Relaxed structures: P213 RhSi(100) on P63/mmc BaNiO3(11-20)

2 cells of RhSi(100) on 1 of BaNiO3(11-20), with [010] along [0001]; the film is strained by +4.0% and +1.8% in the plane and −1.8% along its normal. The learned potential PET-MAD placed the film on the substrate, for up to three pairs of terminations. DFT then relaxed up to 6 Å on each side of the interface, with the rest of the substrate held and the rest of the film rigid, and the same atoms of each slab alone.

The interface (16 Ba, 16 Ni, 48 O, 20 Rh and 20 Si atoms), relaxed in r2SCAN+rVV10:
120
Lattice="4.7635 0 0 0 9.7264 0 0 0 48" pbc="T T F"
O 3.559 0.714 7.276
O 1.175 9.013 7.275
Ni 2.368 0.001 8.45
Ni 4.75 0.001 8.451
O 1.179 1.463 8.491
Ba 3.561 2.979 8.52
Ba 1.193 6.75 8.516
O 3.559 8.264 8.489
O 3.561 0.742 9.748
O 1.192 4.148 9.85
O 1.179 8.983 9.751
O 3.573 5.578 9.851
O 3.572 3.42 11.144
Ni 0.001 4.863 11.124
Ni 2.382 4.864 11.125
O 1.192 6.306 11.146
Ba 1.184 1.584 11.265
Ba 3.575 8.141 11.265
O 1.192 4.156 12.378
O 3.574 5.57 12.378
O 3.573 0.721 12.805
O 1.191 9.005 12.805
Ni 0 0 14.054
Ni 2.382 0 14.054
O 1.191 1.442 14.054
Ba 3.573 3.242 14.054
Ba 1.191 6.484 14.054
O 3.573 8.284 14.054
O 3.573 0.721 15.303
O 1.191 9.005 15.303
O 1.191 4.142 15.613
O 3.573 5.584 15.613
Ba 1.191 1.621 16.862
O 3.573 3.421 16.862
Ni 0 4.863 16.862
Ni 2.382 4.863 16.862
O 1.191 6.305 16.862
Ba 3.573 8.105 16.862
O 1.191 4.142 18.11
O 3.573 5.584 18.11
O 3.573 0.721 18.421
O 1.191 9.005 18.421
Ni 0 0 19.669
Ni 2.382 0 19.669
O 1.191 1.442 19.669
Ba 3.573 3.242 19.669
Ba 1.191 6.484 19.669
O 3.573 8.284 19.669
O 3.573 0.721 20.918
O 1.191 9.005 20.918
O 1.191 4.142 21.228
O 3.573 5.584 21.228
Ba 1.191 1.621 22.477
O 3.573 3.421 22.477
Ni 0 4.863 22.477
Ni 2.382 4.863 22.477
O 1.191 6.305 22.477
Ba 3.573 8.105 22.477
O 1.191 4.142 23.726
O 3.573 5.584 23.726
O 3.561 0.7 24.094
O 1.179 9.001 24.094
Ba 3.583 3.276 25.248
O 1.177 1.437 25.305
Ba 1.214 6.469 25.288
O 3.559 8.278 25.341
Ni 2.37 9.717 25.339
Ni 4.751 9.716 25.339
O 3.56 0.712 26.615
O 1.178 8.999 26.617
O 1.313 4.146 26.784
O 3.686 5.675 26.799
Ba 1.168 1.739 27.922
O 3.698 3.439 27.961
Ni 0.122 4.857 28.05
Ba 3.573 7.986 28.046
Ni 2.504 4.85 28.052
O 1.312 6.295 28.18
O 1.315 3.983 29.331
O 3.704 5.611 29.334
Si 1.364 4.06 31.01
Si 3.559 5.698 30.995
Si 3.584 0.782 31.09
Rh 1.292 1.557 31.095
Rh 1.281 6.564 31.061
Si 1.317 8.912 31.68
Rh 3.601 3.192 31.782
Rh 3.666 8.073 31.866
Si 2.234 1.716 33.25
Rh 4.557 5.555 33.171
Si 2.173 6.505 33.194
Rh 4.557 0.761 33.261
Si 4.557 3.272 34.003
Si 4.566 8.14 34.061
Rh 2.201 9.068 34.114
Rh 2.232 4.211 34.161
Rh 1.276 1.789 35.449
Rh 1.256 6.64 35.417
Si 3.652 0.841 35.499
Si 3.682 5.702 35.459
Si 1.293 4.113 36.325
Si 1.293 8.976 36.325
Rh 3.646 3.138 36.395
Rh 3.646 8.001 36.395
Rh 4.61 0.753 37.678
Rh 4.61 5.617 37.678
Si 2.195 1.679 37.758
Si 2.195 6.542 37.758
Si 4.624 3.274 38.592
Rh 2.184 4.213 38.558
Si 4.624 8.137 38.592
Rh 2.184 9.076 38.558
Rh 1.321 1.715 39.972
Rh 1.321 6.579 39.972
Si 3.729 0.881 40.125
Si 3.729 5.744 40.125
Rh 3.693 3.322 40.723
Si 1.215 4.119 40.747
Rh 3.693 8.185 40.723
Si 1.215 8.982 40.747

The strained slab of P213 RhSi(100) alone (20 Rh and 20 Si atoms), relaxed in r2SCAN+rVV10:
40
Lattice="4.7635 0 0 0 9.7264 0 0 0 23.04" pbc="T T F"
Si 3.533 0.812 6.713
Rh 1.262 1.599 6.691
Si 3.533 5.675 6.713
Rh 1.262 6.462 6.691
Si 1.292 4.027 7.271
Si 1.292 8.891 7.271
Rh 3.651 3.211 7.419
Rh 3.651 8.074 7.419
Si 2.175 1.659 8.84
Si 2.175 6.523 8.84
Rh 4.522 0.716 8.867
Rh 4.522 5.579 8.867
Si 4.531 3.225 9.654
Rh 2.164 4.144 9.703
Si 4.531 8.088 9.654
Rh 2.164 9.007 9.703
Si 3.623 0.805 11.108
Rh 1.257 1.746 11.061
Si 3.623 5.668 11.108
Rh 1.257 6.609 11.061
Si 1.265 4.103 11.935
Si 1.265 8.966 11.935
Rh 3.618 3.127 12.005
Rh 3.618 7.99 12.005
Rh 4.582 0.743 13.288
Rh 4.582 5.606 13.288
Si 2.167 1.669 13.368
Si 2.167 6.532 13.368
Si 4.596 3.263 14.202
Rh 2.156 4.202 14.167
Si 4.596 8.127 14.202
Rh 2.156 9.065 14.167
Rh 1.293 1.705 15.581
Rh 1.293 6.568 15.581
Si 3.701 0.871 15.734
Si 3.701 5.734 15.734
Rh 3.666 3.312 16.332
Rh 3.666 8.175 16.332
Si 1.188 4.108 16.357
Si 1.188 8.972 16.357
